Relaxed crystal structures

Ti4O3N (Pm-3m), relaxed in r2SCAN:
{"group": "Pm-3m", "cell": {"a": 4.262}, "sites": [["Ti", "1a", 0, 0, 0], ["Ti", "3c", 0, 0.5, 0.5], ["O", "3d", 0.5, 0, 0], ["N", "1b", 0.5, 0.5, 0.5]]}

Hf4MnZn3 (P4/mmm), relaxed in r2SCAN:
{"group": "P4/mmm", "cell": {"a": 3.236, "c": 13.121}, "sites": [["Hf", "2g", 0, 0, 0.114], ["Hf", "2g", 0, 0, 0.3717], ["Mn", "1c", 0.5, 0.5, 0], ["Zn", "1d", 0.5, 0.5, 0.5], ["Zn", "2h", 0.5, 0.5, 0.2442]]}
